Relaxed structures from a DFT study of Na on Sn's site in free-standing monolayer 1T-SnS2

They can include metastable forms and reference structures, such as a clean host or a free molecule. Learned potentials proposed many of the starting structures, and made any amorphous part.

A slab (NaS72Sn35, net moment 1 μB), relaxed in r2SCAN+rVV10:
108
Lattice="21.931 0 0 -10.9655 18.9928 0 0 0 19" pbc="T T F"
S 19.913 1.172 7.702
S 10.971 16.655 7.699
S 18.105 4.373 7.788
S 12.839 13.493 7.789
S 7.256 16.851 7.809
S 5.603 1.076 7.912
S 16.389 1.062 7.91
S 2.06 1.19 7.856
S 3.734 4.315 7.913
S 7.398 4.272 7.923
S 5.444 13.69 7.933
S 9.114 13.661 7.911
S 3.613 16.862 7.932
S 9.183 1.057 7.966
S 12.784 1.058 7.97
S 0.052 4.142 7.973
S 10.997 4.237 7.974
S 14.59 4.24 7.961
S -1.823 7.385 7.985
S 1.826 7.374 7.993
S 5.506 7.424 7.968
S 9.167 7.406 7.975
S 12.804 7.393 7.988
S 16.432 7.427 7.989
S -0.011 10.542 8.011
S 3.635 10.536 7.99
S 7.308 10.542 7.972
S 10.967 10.516 7.962
S 14.647 10.518 7.99
S -3.658 10.55 8.023
S -5.482 13.721 7.984
S -1.841 13.712 8.01
S 1.796 13.699 7.987
S -3.667 16.887 7.991
S -0.023 16.873 7.988
S -7.353 16.967 7.972
Sn 19.876 3.209 9.005
Sn 12.716 15.611 9.006
Na 10.918 18.962 8.994
Sn 5.603 3.235 9.347
Sn 9.147 15.89 9.283
Sn 7.37 18.969 9.283
Sn 7.344 0.028 9.432
Sn 10.981 -0.002 9.444
Sn 3.713 0.163 9.35
Sn 1.998 3.135 9.351
Sn 16.407 3.142 9.381
Sn 9.194 3.177 9.429
Sn 12.806 3.16 9.449
Sn 0.008 6.291 9.437
Sn 3.696 6.346 9.434
Sn 7.348 6.374 9.43
Sn 18.254 6.353 9.422
Sn 5.489 9.511 9.446
Sn 10.924 12.638 9.383
Sn 14.628 12.633 9.422
Sn 3.651 12.664 9.439
Sn 7.299 12.675 9.402
Sn 1.827 15.823 9.438
Sn 5.495 15.835 9.365
Sn -5.514 15.855 9.435
Sn 3.661 18.976 9.4
Sn 10.983 6.341 9.456
Sn 14.62 6.334 9.455
Sn -1.821 9.489 9.475
Sn 1.825 9.487 9.468
Sn 9.14 9.51 9.45
Sn 12.795 9.495 9.456
Sn 16.446 9.496 9.485
Sn -3.659 12.672 9.475
Sn -0.004 12.66 9.477
Sn -1.837 15.83 9.466
S 18.351 2.144 10.741
S 11.031 14.82 10.743
S 9.054 17.889 10.741
S -1.826 5.122 10.767
S 7.328 14.773 10.806
S -7.442 14.852 10.767
S 5.492 17.953 10.805
S 7.376 2.148 10.876
S 10.994 2.115 10.916
S 14.642 2.107 10.895
S 3.897 2.25 10.866
S 1.835 5.185 10.873
S 5.549 5.313 10.877
S 9.16 5.288 10.902
S 12.806 5.277 10.921
S 16.461 5.251 10.877
S -3.644 8.416 10.938
S -0.001 8.393 10.927
S 3.656 8.421 10.92
S 14.619 8.44 10.939
S 7.328 8.463 10.917
S 10.973 8.451 10.921
S -5.499 11.629 10.937
S -1.835 11.603 10.944
S 1.827 11.598 10.929
S 5.481 11.606 10.9
S 9.145 11.627 10.897
S 12.778 11.631 10.878
S -3.697 14.796 10.925
S -0.008 14.777 10.927
S 3.668 14.78 10.879
S -1.844 17.949 10.918
S 1.826 17.936 10.898
S -5.557 17.99 10.871
S 0.723 1.554 11.301
S -9.256 18.84 11.299

A slab (NaS72Sn35, net moment 1 μB), relaxed in r2SCAN+rVV10:
108
Lattice="21.931 0 0 -10.9655 18.9928 0 0 0 19" pbc="T T F"
S 19.938 1.215 7.755
S -7.287 16.609 7.8
S 11.028 16.626 7.762
S 7.292 16.865 7.801
S 12.758 1.067 7.937
S 16.415 1.071 7.903
S 5.573 1.217 7.917
S 18.276 4.286 7.942
S -3.655 10.53 7.935
S 7.292 10.504 7.947
S 10.959 10.5 7.938
S 14.628 10.493 7.937
S -5.458 13.644 7.894
S 12.831 13.601 7.895
S -1.836 13.72 7.929
S 1.81 13.717 7.919
S 5.46 13.699 7.883
S 9.125 13.659 7.892
S -0.033 16.896 7.939
S 3.626 16.881 7.882
S 3.734 0.343 7.993
S 9.09 1.078 7.989
S 10.941 4.217 7.983
S 14.615 4.223 7.952
S 0.104 4.285 8.034
S 5.452 7.338 8.045
S -1.827 7.412 7.955
S 1.845 7.383 8.049
S 9.116 7.358 7.993
S 12.784 7.36 7.966
S 16.444 7.381 7.959
S 3.646 10.536 7.962
S 0.001 10.552 7.953
S -3.688 16.918 7.986
S 7.256 4.22 8.073
S 3.567 4.113 8.238
Na 10.957 18.953 9.097
Sn 20.119 3.09 9.343
Sn -5.505 15.717 9.35
Sn 12.719 15.762 9.316
Sn 5.524 15.853 9.323
Sn 9.173 15.894 9.293
Sn 7.413 18.986 9.292
Sn 16.485 3.141 9.393
Sn 12.821 3.157 9.425
Sn 14.628 6.311 9.431
Sn 18.264 6.312 9.434
Sn -1.845 9.512 9.416
Sn 5.486 9.538 9.448
Sn 9.14 9.505 9.428
Sn 12.788 9.475 9.421
Sn 16.439 9.466 9.418
Sn -3.656 12.629 9.39
Sn 10.944 12.646 9.37
Sn 14.603 12.601 9.386
Sn 0.006 12.673 9.396
Sn 3.67 12.692 9.384
Sn 7.316 12.685 9.363
Sn -1.813 15.804 9.408
Sn 1.853 15.835 9.375
Sn 0.035 18.988 9.42
Sn 3.69 18.989 9.367
Sn 9.167 3.179 9.475
Sn 10.976 6.329 9.45
Sn -0.068 6.403 9.467
Sn 7.329 6.369 9.507
Sn 1.821 9.542 9.453
Sn -3.58 18.961 9.496
Sn 3.65 6.425 9.577
Sn 5.51 3.259 9.656
Sn 1.727 3.455 9.811
Sn -7.409 18.962 10.46
S 0.077 2.081 10.81
S 18.298 2.099 10.846
S -7.321 14.734 10.814
S 10.955 14.724 10.83
S 3.673 14.794 10.826
S 7.319 14.766 10.779
S 5.489 17.944 10.78
S 9.034 17.863 10.784
S 10.97 2.092 10.904
S 14.628 2.099 10.866
S -1.827 5.254 10.875
S 9.138 5.268 10.947
S 12.787 5.257 10.902
S 16.438 5.253 10.892
S -3.656 8.439 10.887
S 10.956 8.428 10.901
S 14.613 8.422 10.893
S -0.024 8.502 10.918
S 7.308 8.467 10.931
S -5.484 11.591 10.863
S -1.832 11.629 10.87
S 5.487 11.64 10.866
S 9.131 11.598 10.862
S 12.778 11.577 10.865
S 1.831 11.651 10.88
S -3.669 14.765 10.85
S 0.008 14.78 10.862
S -1.796 17.914 10.915
S 1.837 17.933 10.854
S 7.327 2.079 10.968
S 5.486 5.344 11.05
S 3.666 8.532 10.966
S -9.293 17.735 11.017
S -5.354 17.846 11.008
S 1.819 5.504 11.126
S 3.697 2.247 11.245

A slab (NaS72Sn35, net moment 1 μB), relaxed in r2SCAN+rVV10:
108
Lattice="21.931 0 0 -10.9655 18.9928 0 0 0 19" pbc="T T F"
S 19.975 1.164 7.796
S -7.376 16.727 7.818
S 9.175 1.069 7.912
S 12.798 1.057 7.91
S 16.442 1.053 7.909
S 5.692 1.192 7.87
S 7.302 4.234 7.943
S 10.972 4.221 7.916
S 14.632 4.219 7.91
S 18.28 4.268 7.904
S 5.455 7.345 7.938
S -1.837 7.422 7.888
S 9.133 7.376 7.922
S 12.795 7.378 7.918
S 16.444 7.392 7.905
S 3.644 10.548 7.911
S 7.297 10.519 7.916
S 10.963 10.527 7.933
S 14.621 10.525 7.919
S -3.672 10.565 7.894
S -0.004 10.566 7.904
S -5.502 13.722 7.918
S -1.846 13.734 7.915
S 1.81 13.72 7.905
S 5.465 13.704 7.894
S 9.126 13.672 7.949
S 11.025 16.622 7.903
S -0.02 16.888 7.914
S 3.637 16.875 7.888
S 7.302 16.852 7.854
S 0.078 4.272 7.966
S 1.836 7.384 7.957
S 12.812 13.655 7.977
S -3.706 16.893 7.964
S -7.593 18.743 7.979
S 3.548 4.079 8.104
Na 10.971 18.931 9.243
Sn 20.119 3.087 9.325
Sn 7.416 18.984 9.334
Sn 7.374 0.033 9.367
Sn 11.009 0.005 9.383
Sn 14.661 -0.001 9.366
Sn 16.49 3.141 9.369
Sn 5.534 3.179 9.447
Sn 9.18 3.178 9.39
Sn 12.831 3.159 9.381
Sn 7.327 6.344 9.401
Sn 10.98 6.327 9.385
Sn 14.633 6.313 9.379
Sn 18.267 6.314 9.373
Sn -0.066 6.401 9.387
Sn -1.845 9.517 9.358
Sn 1.822 9.531 9.386
Sn 5.481 9.519 9.381
Sn 9.132 9.486 9.391
Sn 12.788 9.474 9.398
Sn 16.439 9.473 9.375
Sn -3.656 12.645 9.37
Sn 10.925 12.624 9.42
Sn 14.597 12.606 9.403
Sn 0.004 12.675 9.373
Sn 3.663 12.683 9.369
Sn 7.3 12.668 9.379
Sn -5.452 15.751 9.436
Sn -1.804 15.826 9.392
Sn 1.85 15.836 9.369
Sn 5.509 15.847 9.352
Sn 9.132 15.882 9.388
Sn 3.66 6.399 9.454
Sn 12.636 15.728 9.515
Sn 1.727 3.452 9.719
Sn -7.443 18.92 10.473
S 0.084 2.132 10.81
S 14.632 2.115 10.845
S 18.298 2.12 10.846
S -1.822 5.273 10.818
S 12.793 5.268 10.848
S 16.446 5.27 10.845
S -3.652 8.445 10.829
S -0.021 8.493 10.847
S -5.475 11.595 10.843
S -1.833 11.619 10.836
S 1.824 11.627 10.844
S 5.47 11.602 10.844
S 7.282 14.735 10.828
S 0.004 14.779 10.847
S 3.655 14.778 10.83
S -1.828 17.945 10.848
S 1.826 17.937 10.84
S 5.473 17.943 10.804
S 7.345 2.107 10.882
S 10.978 2.111 10.853
S 5.477 5.278 10.89
S 9.14 5.268 10.86
S 7.292 8.426 10.857
S 10.956 8.414 10.859
S 14.622 8.423 10.852
S 3.665 8.496 10.877
S 9.107 11.551 10.873
S 12.782 11.559 10.881
S -7.305 14.748 10.852
S -3.637 14.753 10.872
S 8.996 17.851 10.873
S 1.835 5.503 11.023
S 10.895 14.661 10.954
S -5.343 17.865 10.984
S 3.692 2.231 11.105
S -9.279 17.685 11.204

A slab (NaS72Sn35, net moment 1 μB), relaxed in r2SCAN+rVV10:
108
Lattice="21.931 0 0 -10.9655 18.9928 0 0 0 19" pbc="T T F"
S 3.669 0.93 7.696
S 19.916 1.196 7.936
S 5.636 1.409 7.933
S 11.007 16.58 7.961
S 7.276 16.857 7.989
S 9.104 1.096 8.134
S 12.751 1.078 8.13
S 16.364 1.088 8.065
S 18.279 4.286 8.149
S 9.115 13.591 8.114
S 5.466 13.69 8.138
S -0.03 16.893 8.144
S 3.62 16.887 8.102
S 10.954 4.246 8.201
S 14.61 4.244 8.174
S 0.107 4.269 8.218
S 7.312 4.325 8.246
S -1.818 7.413 8.202
S 12.788 7.38 8.243
S 16.444 7.393 8.221
S -3.657 10.531 8.22
S 7.298 10.511 8.222
S 10.965 10.495 8.234
S -0.003 10.563 8.218
S 3.648 10.554 8.229
S -5.474 13.637 8.203
S 12.82 13.581 8.202
S -1.846 13.705 8.185
S 1.81 13.717 8.168
S -7.317 16.715 8.23
S -3.704 16.864 8.163
S 3.571 4.282 8.343
S 1.836 7.422 8.276
S 5.477 7.402 8.28
S 9.133 7.397 8.261
S 14.626 10.506 8.252
Na 0.065 0.009 9.111
Sn 18.295 0.03 9.4
Sn 9.168 15.808 9.408
Sn -1.793 3.106 9.544
Sn 5.499 15.849 9.531
Sn 10.967 0.01 9.6
Sn 14.619 0.015 9.563
Sn 12.802 3.169 9.636
Sn 16.473 3.163 9.591
Sn 3.655 12.693 9.645
Sn 7.313 12.661 9.623
Sn 12.708 15.742 9.602
Sn -1.837 15.82 9.615
Sn 1.829 15.842 9.602
Sn -3.621 18.971 9.588
Sn 9.141 3.197 9.654
Sn 5.484 3.266 9.728
Sn 10.972 6.334 9.713
Sn 14.629 6.317 9.687
Sn 18.278 6.317 9.665
Sn -0.038 6.379 9.692
Sn -1.837 9.506 9.684
Sn 1.817 9.54 9.71
Sn 5.485 9.534 9.713
Sn 9.142 9.497 9.719
Sn 12.795 9.473 9.727
Sn 16.447 9.47 9.709
Sn -3.661 12.633 9.678
Sn 10.956 12.621 9.657
Sn 14.607 12.611 9.72
Sn -0.006 12.68 9.658
Sn -5.515 15.72 9.651
Sn 3.663 6.419 9.768
Sn 7.33 6.375 9.752
Sn -7.452 18.757 9.898
Sn 1.797 3.396 9.955
S 0.046 2.064 10.946
S 18.285 2.068 11.006
S 7.334 14.832 10.997
S 8.987 17.838 10.958
S 5.525 17.957 10.97
S 3.661 2.06 11.101
S 7.306 2.082 11.075
S 10.954 2.094 11.089
S 14.629 2.096 11.063
S -1.825 5.241 11.091
S 12.796 5.244 11.146
S 16.453 5.237 11.12
S -1.825 11.628 11.144
S 9.117 11.609 11.142
S 1.827 11.661 11.142
S 5.488 11.666 11.134
S -7.33 14.723 11.148
S 10.89 14.731 11.064
S -3.654 14.786 11.117
S -0.003 14.807 11.092
S 3.673 14.821 11.059
S -9.296 17.833 11.065
S -1.841 17.947 11.071
S -5.454 17.972 11.067
S 1.831 17.953 11.056
S 5.484 5.301 11.23
S 9.148 5.26 11.183
S -3.644 8.421 11.152
S 10.961 8.423 11.192
S 14.625 8.406 11.181
S -0.017 8.481 11.169
S 3.661 8.519 11.209
S 7.303 8.466 11.203
S -5.469 11.58 11.17
S 12.769 11.572 11.181
S 1.822 5.446 11.304

A slab (NaS72Sn35, charge +1), relaxed in r2SCAN+rVV10:
108
Lattice="21.931 0 0 -10.9655 18.9928 0 0 0 19" pbc="T T F"
S 2.012 1.161 7.945
S 9.143 1.045 8.003
S 12.791 1.044 8.011
S 5.5 1.052 8.008
S 16.43 1.051 8.026
S 19.911 1.159 7.955
S -0.003 4.241 8.004
S 3.661 4.238 8.007
S 7.303 4.217 7.996
S 10.967 4.214 7.988
S 14.629 4.215 8.007
S 18.265 4.236 8.018
S -1.83 7.402 8.029
S 1.826 7.403 8.027
S 5.476 7.398 8.003
S 9.132 7.393 7.99
S 12.8 7.392 7.993
S 16.452 7.395 8.009
S -3.65 10.556 8.044
S 3.648 10.559 8.046
S 7.3 10.557 8.014
S 10.964 10.564 8.012
S 14.629 10.554 8.012
S -5.472 13.709 8.034
S 5.47 13.712 8.045
S 9.126 13.704 8.031
S 12.8 13.702 8.024
S 10.96 16.663 7.959
S -7.295 16.87 8.01
S -3.643 16.873 8.03
S 0.001 16.873 8.046
S 3.644 16.874 8.044
S 7.291 16.871 8.028
S -0.001 10.561 8.052
S -1.821 13.712 8.053
S 1.82 13.713 8.058
Sn 10.965 6.331 9.442
Na 0 0.001 9.507
Sn 3.626 -0.001 9.486
Sn 7.316 0 9.483
Sn 10.965 0 9.491
Sn 14.614 -0.001 9.498
Sn 18.304 -0.002 9.506
Sn -1.813 3.142 9.489
Sn 1.811 3.142 9.483
Sn 5.475 3.161 9.484
Sn 9.136 3.167 9.459
Sn 12.794 3.167 9.467
Sn 16.455 3.161 9.5
Sn -3.659 6.336 9.488
Sn -0.001 6.323 9.475
Sn 3.658 6.337 9.481
Sn 7.31 6.329 9.459
Sn 14.619 6.329 9.468
Sn -5.484 9.497 9.493
Sn -1.827 9.496 9.513
Sn 1.825 9.495 9.512
Sn 5.482 9.497 9.492
Sn 9.139 9.498 9.47
Sn 12.79 9.498 9.471
Sn -7.308 12.657 9.494
Sn -3.656 12.664 9.515
Sn -0.001 12.662 9.539
Sn 3.654 12.663 9.522
Sn 7.305 12.657 9.501
Sn 10.964 12.671 9.506
Sn -5.491 15.832 9.481
Sn -1.83 15.827 9.514
Sn 1.827 15.826 9.521
Sn 5.487 15.831 9.497
Sn -9.152 15.853 9.496
Sn 9.15 15.853 9.509
S 7.319 2.119 10.937
S 10.962 2.121 10.934
S 5.494 5.28 10.936
S 9.142 5.279 10.923
S 12.784 5.28 10.928
S 16.436 5.283 10.947
S 7.316 8.433 10.936
S 10.964 8.431 10.93
S 14.612 8.436 10.939
S 3.673 2.123 10.962
S 14.608 2.12 10.951
S 18.26 2.124 10.977
S 0.001 2.348 11.037
S -1.838 5.296 10.96
S 1.84 5.295 10.955
S -3.666 8.439 10.972
S -0.001 8.429 10.971
S 3.664 8.437 10.969
S -5.49 11.598 10.975
S -1.836 11.602 10.989
S 1.832 11.6 10.991
S 5.487 11.595 10.98
S 9.138 11.591 10.955
S 12.792 11.593 10.953
S -7.298 14.754 10.967
S -3.665 14.778 10.974
S -0.004 14.78 10.992
S 3.659 14.776 10.985
S 7.298 14.751 10.979
S 10.968 14.753 10.983
S -8.933 17.823 11.041
S -5.46 17.94 10.959
S -1.827 17.949 10.97
S 1.819 17.949 10.978
S 5.458 17.94 10.977
S 8.94 17.826 11.055

A slab (NaS72Sn35, charge -1), relaxed in r2SCAN+rVV10:
108
Lattice="21.931 0 0 -10.9655 18.9928 0 0 0 19" pbc="T T F"
S 3.674 0.928 7.694
S 5.643 1.409 7.927
S 19.919 1.197 8.002
S 9.11 1.096 8.125
S 12.765 1.074 8.143
S 16.41 1.066 8.146
S 11.004 16.586 8.059
S -0.031 16.886 8.136
S 3.625 16.875 8.124
S 7.284 16.854 8.081
S 10.962 4.249 8.203
S 14.623 4.238 8.198
S 0.103 4.264 8.24
S 7.318 4.33 8.24
S 18.277 4.285 8.189
S -1.824 7.409 8.213
S 16.443 7.394 8.24
S -3.663 10.527 8.23
S 7.304 10.53 8.246
S -0.01 10.559 8.215
S 3.644 10.554 8.225
S -5.481 13.629 8.222
S 9.125 13.65 8.221
S -1.852 13.698 8.182
S 1.804 13.711 8.168
S 5.461 13.698 8.166
S -3.705 16.856 8.156
S 3.57 4.282 8.342
S 1.83 7.421 8.272
S 5.479 7.407 8.275
S 9.138 7.41 8.269
S 12.792 7.388 8.259
S 10.965 10.519 8.275
S 14.622 10.511 8.28
S 12.815 13.586 8.265
S -7.323 16.702 8.253
Na 10.893 18.932 9.399
Sn 10.973 0.006 9.594
Sn 14.637 0 9.598
Sn 16.486 3.14 9.635
Sn 20.139 3.083 9.585
Sn 9.145 3.197 9.647
Sn 12.811 3.162 9.645
Sn 3.658 12.695 9.649
Sn -1.836 15.819 9.605
Sn 1.834 15.841 9.603
Sn 5.51 15.854 9.594
Sn 9.164 15.891 9.595
Sn -3.619 18.969 9.575
Sn 7.399 18.986 9.554
Sn 5.486 3.266 9.72
Sn 10.974 6.336 9.717
Sn 14.631 6.311 9.702
Sn 18.276 6.307 9.689
Sn -0.04 6.371 9.699
Sn 7.331 6.379 9.747
Sn -1.839 9.501 9.687
Sn 1.816 9.538 9.704
Sn 5.484 9.541 9.713
Sn 9.141 9.511 9.74
Sn 16.443 9.467 9.726
Sn -3.664 12.631 9.684
Sn 10.941 12.649 9.726
Sn -0.006 12.678 9.652
Sn 7.308 12.686 9.672
Sn -5.517 15.719 9.663
Sn 12.696 15.758 9.665
Sn 3.662 6.419 9.759
Sn 12.79 9.481 9.753
Sn 14.599 12.614 9.76
Sn -7.442 18.748 9.893
Sn 1.796 3.396 9.969
S 0.062 2.123 11.037
S 5.456 17.954 11.034
S 3.677 2.064 11.093
S 7.312 2.086 11.065
S 10.948 2.095 11.085
S 14.612 2.101 11.094
S 18.289 2.103 11.088
S 16.444 5.244 11.146
S -1.82 5.253 11.114
S -1.825 11.626 11.143
S 5.464 11.638 11.148
S 1.819 11.653 11.137
S -3.646 14.786 11.118
S -0.012 14.803 11.086
S 3.644 14.805 11.079
S 7.289 14.773 11.076
S -1.843 17.948 11.059
S 1.8 17.948 11.062
S 8.99 17.864 11.079
S -5.432 17.98 11.061
S 12.788 5.244 11.153
S 5.489 5.302 11.221
S 9.146 5.259 11.179
S -3.643 8.424 11.164
S 10.957 8.414 11.208
S 14.623 8.403 11.198
S -0.015 8.481 11.168
S 3.659 8.512 11.201
S 7.298 8.459 11.207
S -5.461 11.576 11.189
S 9.111 11.592 11.191
S 12.774 11.561 11.225
S -7.306 14.72 11.184
S 10.924 14.726 11.174
S -9.215 17.832 11.151
S 1.838 5.458 11.306

A slab (NaS72Sn35, charge -1), relaxed in r2SCAN+rVV10:
108
Lattice="21.931 0 0 -10.9655 18.9928 0 0 0 19" pbc="T T F"
S 2.64 2.712 7.691
S 4.037 4.18 7.921
S 19.863 1.241 8.047
S 10.995 16.649 7.998
S 5.503 7.344 8.127
S 3.64 10.525 8.143
S 5.458 13.694 8.127
S 7.268 16.873 8.074
S 12.767 1.064 8.249
S 16.378 1.081 8.214
S 7.408 4.176 8.239
S -0.162 4.303 8.248
S -1.906 7.436 8.227
S 1.777 7.361 8.158
S 9.16 7.373 8.213
S -0.034 10.542 8.194
S 7.312 10.519 8.152
S 10.981 10.545 8.214
S -3.686 10.559 8.248
S -5.464 13.707 8.23
S -1.831 13.705 8.231
S 1.805 13.7 8.178
S 9.127 13.676 8.151
S 12.848 13.683 8.201
S -7.222 16.949 8.242
S -0.008 16.872 8.233
S 3.622 16.873 8.166
S 5.493 0.951 8.34
S 9.153 1.043 8.279
S 10.984 4.213 8.276
S 14.587 4.243 8.28
S 18.169 4.31 8.262
S 12.791 7.389 8.275
S 16.409 7.413 8.292
S 14.622 10.544 8.261
S -3.626 16.865 8.281
Na 10.874 18.963 9.382
Sn 9.173 15.909 9.549
Sn 3.651 6.377 9.573
Sn 1.813 9.495 9.612
Sn 5.489 9.503 9.6
Sn 3.668 12.662 9.61
Sn 7.316 12.678 9.603
Sn 10.959 12.709 9.646
Sn 5.517 15.839 9.591
Sn 12.736 15.902 9.586
Sn 7.376 18.986 9.584
Sn 5.569 3.12 9.715
Sn 19.992 3.117 9.655
Sn 12.805 3.163 9.745
Sn 16.422 3.153 9.721
Sn 7.338 6.323 9.65
Sn 10.971 6.338 9.729
Sn -0.113 6.356 9.662
Sn -1.861 9.505 9.697
Sn 9.141 9.516 9.659
Sn 12.778 9.517 9.724
Sn 16.417 9.507 9.746
Sn 0.008 12.65 9.666
Sn -3.66 12.651 9.706
Sn 14.596 12.676 9.708
Sn -5.471 15.775 9.71
Sn -1.8 15.798 9.716
Sn 1.855 15.815 9.656
Sn 0.037 18.973 9.718
Sn 3.673 18.981 9.67
Sn 9.187 3.161 9.75
Sn 14.603 6.337 9.765
Sn 18.221 6.336 9.764
Sn -3.577 18.957 9.763
Sn 1.548 3.172 9.889
Sn -7.129 18.852 9.967
S 7.308 14.746 11.034
S -9.104 17.993 11.028
S -0.133 2.095 11.143
S 3.624 2.154 11.089
S 1.889 5.298 11.057
S 5.458 5.29 11.062
S 0.016 8.439 11.124
S 3.654 8.422 11.062
S 7.283 8.433 11.092
S 1.848 11.581 11.095
S 5.476 11.58 11.068
S 9.121 11.608 11.105
S 0.034 14.744 11.148
S 3.678 14.75 11.083
S -7.332 14.797 11.124
S 10.96 14.794 11.091
S 5.473 17.922 11.07
S 8.998 17.851 11.069
S 7.332 2.106 11.221
S 10.972 2.093 11.212
S 14.595 2.095 11.191
S 18.215 2.097 11.165
S -1.871 5.302 11.181
S 9.122 5.291 11.185
S 12.763 5.281 11.218
S 16.399 5.279 11.229
S -3.672 8.472 11.201
S 10.931 8.453 11.17
S 14.586 8.462 11.217
S -5.495 11.628 11.184
S -1.811 11.599 11.159
S 12.758 11.624 11.164
S -3.631 14.743 11.182
S -1.767 17.91 11.208
S 1.845 17.909 11.151
S -5.325 17.86 11.309

A slab (NaS72Sn35, charge -1), relaxed in r2SCAN+rVV10:
108
Lattice="21.931 0 0 -10.9655 18.9928 0 0 0 19" pbc="T T F"
S 19.843 1.192 7.792
S 10.954 16.591 7.795
S 2.184 1.261 7.937
S 7.221 16.831 7.943
S 18.134 4.36 8.029
S 12.842 13.526 8.032
S 16.357 1.063 8.089
S 9.1 13.635 8.091
S 5.425 13.673 8.126
S 3.588 16.855 8.125
S 5.602 1.063 8.17
S 9.176 1.056 8.21
S 12.768 1.058 8.189
S 0.057 4.149 8.186
S 10.99 4.235 8.214
S 14.59 4.243 8.184
S 3.722 4.32 8.17
S 7.387 4.266 8.177
S -1.821 7.382 8.227
S 1.821 7.376 8.228
S 5.502 7.419 8.212
S 9.162 7.401 8.215
S 12.805 7.394 8.225
S 16.439 7.421 8.232
S -0.019 10.538 8.247
S 3.626 10.527 8.214
S 7.3 10.53 8.191
S 10.969 10.515 8.186
S 14.646 10.527 8.232
S -5.484 13.725 8.228
S -1.849 13.707 8.246
S 1.78 13.69 8.204
S -3.667 16.882 8.227
S -0.036 16.87 8.213
S -7.344 16.967 8.185
S -3.661 10.548 8.267
Na 10.953 18.99 8.96
Sn 19.932 3.151 9.227
Sn 12.695 15.688 9.23
Sn 9.142 15.896 9.403
Sn 7.37 18.963 9.401
Sn 5.488 15.831 9.537
Sn 3.629 0.16 9.608
Sn 1.953 3.063 9.609
Sn 16.426 3.134 9.582
Sn 5.57 3.216 9.594
Sn 3.642 12.657 9.649
Sn 7.292 12.674 9.599
Sn 10.927 12.66 9.585
Sn 1.817 15.819 9.648
Sn 3.656 18.971 9.597
Sn 7.314 0.03 9.683
Sn 10.968 -0.002 9.672
Sn 9.18 3.171 9.675
Sn 12.807 3.157 9.673
Sn 0.016 6.267 9.676
Sn 3.683 6.319 9.685
Sn 10.981 6.34 9.691
Sn 14.627 6.329 9.687
Sn 18.27 6.328 9.662
Sn 7.336 6.365 9.676
Sn -1.823 9.478 9.717
Sn 1.819 9.473 9.7
Sn 5.482 9.5 9.674
Sn 9.137 9.514 9.675
Sn 12.794 9.503 9.688
Sn 16.444 9.494 9.724
Sn -3.669 12.675 9.717
Sn -0.014 12.654 9.707
Sn 14.615 12.659 9.663
Sn -1.852 15.831 9.699
Sn -5.529 15.873 9.676
S 9.068 17.9 10.827
S 18.355 2.103 10.92
S 10.999 14.847 10.922
S -1.82 5.1 11.001
S 7.326 14.786 10.97
S -7.458 14.868 11.002
S 5.501 17.946 10.969
S 11.004 2.113 11.148
S 14.653 2.097 11.099
S 3.891 2.246 11.113
S 7.382 2.153 11.129
S 1.831 5.187 11.107
S 16.462 5.234 11.104
S 5.555 5.316 11.13
S 9.167 5.292 11.144
S 12.811 5.274 11.15
S 7.332 8.473 11.15
S 5.479 11.612 11.109
S 9.143 11.642 11.101
S 12.764 11.64 11.105
S 3.669 14.781 11.075
S 1.829 17.933 11.108
S -5.557 17.986 11.106
S 0.593 1.545 11.208
S -3.649 8.406 11.175
S -0.005 8.391 11.163
S 3.656 8.424 11.153
S 14.615 8.438 11.173
S 10.972 8.458 11.151
S -5.509 11.629 11.175
S -1.84 11.6 11.18
S 1.826 11.598 11.151
S -3.7 14.793 11.163
S -0.009 14.776 11.15
S -1.842 17.947 11.151
S -9.33 18.725 11.202
